Relaxed surfaces of AgCr2F7 (Imma)

Miller indices refer to the conventional cell with roughly a = 7.2 Å, b = 10.1 Å, c = 7.3 Å. A slab's termination, or an adsorbate's site, needn't be the most stable one. Unless it was free, the lattice is the bulk crystal's, which may come from another functional.

A (101) slab with CO added as an adsorbate (8 Ag, 1 C, 16 Cr, 56 F and 1 O atoms, net moment 3.8 μB), relaxed in r2SCAN with the first 52 atoms held:
82
Lattice="10.0413 0 0 0 10.5266 0 0 0 24.9025" pbc="T T F"
Ag 2.51 7.705 6.228
F 2.51 0.636 6.82
F 0.646 2.687 6.845
F 4.374 2.687 6.845
Cr 2.51 2.559 6.88
F 7.531 5.751 6.902
F 6.15 8.286 7.17
F 8.912 8.286 7.17
F 0.922 6.5 7.39
F 4.099 6.5 7.39
F 6.114 0.988 7.668
F 8.948 0.988 7.668
Ag 7.531 9.889 7.775
F 1.207 9.07 7.905
F 3.813 9.07 7.905
F 6.258 3.759 8.081
F 8.804 3.759 8.081
Cr 7.531 5.085 8.54
Cr 5.079 7.703 8.521
Cr 9.983 7.703 8.521
Cr 2.51 10.301 8.541
Cr 5.18 2.315 8.562
Cr 9.882 2.315 8.562
Ag 2.51 5.207 8.651
F 1.172 0.992 9.1
F 3.849 0.992 9.1
F 6.199 6.32 9.168
F 8.862 6.32 9.168
F 1.077 3.52 9.366
F 3.943 3.52 9.366
F 5.95 8.864 9.671
F 9.112 8.864 9.671
F 1.208 7.144 9.906
F 3.813 7.144 9.906
F 6.146 2.023 10.168
F 8.916 2.023 10.168
F 2.51 9.529 10.259
F 7.531 4.381 10.411
Cr 2.51 7.818 11.128
Ag 2.51 2.584 11.179
Ag 7.531 7.943 11.224
Cr 7.531 2.709 11.275
F 2.51 6.146 11.991
F 7.531 0.998 12.144
F 1.125 8.504 12.234
F 3.895 8.504 12.234
F 6.229 3.383 12.497
F 8.833 3.383 12.497
F 0.93 1.663 12.731
F 4.091 1.663 12.731
F 6.098 7.006 13.037
F 8.964 7.006 13.037
F 1.176 4.209 13.258
F 3.845 4.21 13.258
F 6.188 9.532 13.255
F 8.874 9.532 13.255
Cr 7.531 0.198 13.84
Cr 0.15 8.223 13.831
Cr 4.87 8.223 13.831
Cr 0.053 2.815 13.88
Cr 4.967 2.815 13.88
Ag 7.53 5.365 13.897
Cr 2.51 5.453 13.874
F 1.23 6.782 14.335
F 3.791 6.782 14.335
F 6.223 1.426 14.487
F 8.839 1.426 14.488
Ag 2.51 0.645 14.619
F 1.092 9.558 14.71
F 3.93 9.558 14.71
F 5.949 3.982 15.035
F 9.112 3.982 15.034
F 1.127 2.233 15.233
F 3.893 2.233 15.233
F 2.51 4.797 15.519
F 7.53 9.83 15.541
F 5.667 7.93 15.571
F 9.395 7.932 15.571
Cr 7.531 7.898 15.685
Ag 7.531 2.687 16.183
C 7.536 6.015 16.49
O 7.539 5.116 17.18

A (101) slab with CO added as an adsorbate (8 Ag, 1 C, 16 Cr, 56 F and 1 O atoms, net moment 3.8 μB), relaxed in r2SCAN with the first 52 atoms held:
82
Lattice="10.0413 0 0 0 10.5266 0 0 0 24.9025" pbc="T T F"
Ag 2.51 7.705 6.228
F 2.51 0.636 6.82
F 0.646 2.687 6.845
F 4.374 2.687 6.845
Cr 2.51 2.559 6.88
F 7.531 5.751 6.902
F 6.15 8.286 7.17
F 8.912 8.286 7.17
F 0.922 6.5 7.39
F 4.099 6.5 7.39
F 6.114 0.988 7.668
F 8.948 0.988 7.668
Ag 7.531 9.889 7.775
F 1.207 9.07 7.905
F 3.813 9.07 7.905
F 6.258 3.759 8.081
F 8.804 3.759 8.081
Cr 7.531 5.085 8.54
Cr 5.079 7.703 8.521
Cr 9.983 7.703 8.521
Cr 2.51 10.301 8.541
Cr 5.18 2.315 8.562
Cr 9.882 2.315 8.562
Ag 2.51 5.207 8.651
F 1.172 0.992 9.1
F 3.849 0.992 9.1
F 6.199 6.32 9.168
F 8.862 6.32 9.168
F 1.077 3.52 9.366
F 3.943 3.52 9.366
F 5.95 8.864 9.671
F 9.112 8.864 9.671
F 1.208 7.144 9.906
F 3.813 7.144 9.906
F 6.146 2.023 10.168
F 8.916 2.023 10.168
F 2.51 9.529 10.259
F 7.531 4.381 10.411
Cr 2.51 7.818 11.128
Ag 2.51 2.584 11.179
Ag 7.531 7.943 11.224
Cr 7.531 2.709 11.275
F 2.51 6.146 11.991
F 7.531 0.998 12.144
F 1.125 8.504 12.234
F 3.895 8.504 12.234
F 6.229 3.383 12.497
F 8.833 3.383 12.497
F 0.93 1.663 12.731
F 4.091 1.663 12.731
F 6.098 7.006 13.037
F 8.964 7.006 13.037
F 1.164 4.207 13.267
F 3.859 4.208 13.267
F 6.192 9.525 13.294
F 8.873 9.527 13.294
Ag 7.531 5.325 13.729
Cr 0.16 8.212 13.84
Cr 4.861 8.212 13.84
Cr 7.532 0.216 13.858
Cr 0.039 2.808 13.887
Cr 4.981 2.807 13.887
Cr 2.51 5.439 13.869
F 1.238 6.767 14.321
F 3.782 6.768 14.322
F 6.228 1.437 14.483
F 8.834 1.438 14.484
Ag 2.512 0.642 14.636
F 1.095 9.54 14.734
F 3.929 9.541 14.735
F 6.042 3.966 15.018
F 9.02 3.967 15.017
F 1.118 2.237 15.239
F 3.903 2.238 15.241
F 2.51 4.787 15.513
Cr 7.532 7.952 15.513
F 5.667 7.833 15.555
F 9.397 7.834 15.555
F 7.531 9.871 15.58
Ag 7.531 2.849 16.318
C 7.533 1.886 18.057
O 7.536 1.287 19.011

A (101) slab (8 Ag, 16 Cr and 56 F atoms, net moment 3.8 μB), relaxed in r2SCAN with the first 52 atoms held:
80
Lattice="10.0413 0 0 0 10.5266 0 0 0 24.9025" pbc="T T F"
Ag 2.51 7.705 6.228
F 2.51 0.636 6.82
F 0.646 2.687 6.845
F 4.374 2.687 6.845
Cr 2.51 2.559 6.88
F 7.531 5.751 6.902
F 6.15 8.286 7.17
F 8.912 8.286 7.17
F 0.922 6.5 7.39
F 4.099 6.5 7.39
F 6.114 0.988 7.668
F 8.948 0.988 7.668
Ag 7.531 9.889 7.775
F 1.207 9.07 7.905
F 3.813 9.07 7.905
F 6.258 3.759 8.081
F 8.804 3.759 8.081
Cr 7.531 5.085 8.54
Cr 5.079 7.703 8.521
Cr 9.983 7.703 8.521
Cr 2.51 10.301 8.541
Cr 5.18 2.315 8.562
Cr 9.882 2.315 8.562
Ag 2.51 5.207 8.651
F 1.172 0.992 9.1
F 3.849 0.992 9.1
F 6.199 6.32 9.168
F 8.862 6.32 9.168
F 1.077 3.52 9.366
F 3.943 3.52 9.366
F 5.95 8.864 9.671
F 9.112 8.864 9.671
F 1.208 7.144 9.906
F 3.813 7.144 9.906
F 6.146 2.023 10.168
F 8.916 2.023 10.168
F 2.51 9.529 10.259
F 7.531 4.381 10.411
Cr 2.51 7.818 11.128
Ag 2.51 2.584 11.179
Ag 7.531 7.943 11.224
Cr 7.531 2.709 11.275
F 2.51 6.146 11.991
F 7.531 0.998 12.144
F 1.125 8.504 12.234
F 3.895 8.504 12.234
F 6.229 3.383 12.497
F 8.833 3.383 12.497
F 0.93 1.663 12.731
F 4.091 1.663 12.731
F 6.098 7.006 13.037
F 8.964 7.006 13.037
F 1.178 4.207 13.237
F 3.842 4.207 13.237
F 6.192 9.533 13.302
F 8.87 9.533 13.303
Ag 7.53 5.321 13.754
Cr 0.159 8.211 13.84
Cr 4.862 8.21 13.84
Cr 7.531 0.224 13.86
Cr 0.057 2.822 13.882
Cr 4.964 2.823 13.882
Cr 2.51 5.441 13.862
F 1.237 6.767 14.32
F 3.783 6.767 14.32
F 6.227 1.454 14.496
F 8.835 1.454 14.497
Ag 2.51 0.639 14.626
F 1.095 9.536 14.734
F 3.926 9.536 14.734
F 5.946 4.022 15.015
F 9.115 4.021 15.014
F 1.128 2.243 15.234
F 3.892 2.243 15.234
F 2.51 4.778 15.501
Cr 7.531 7.965 15.519
F 5.667 7.835 15.557
F 9.395 7.837 15.557
F 7.53 9.888 15.582
Ag 7.531 2.813 16.179
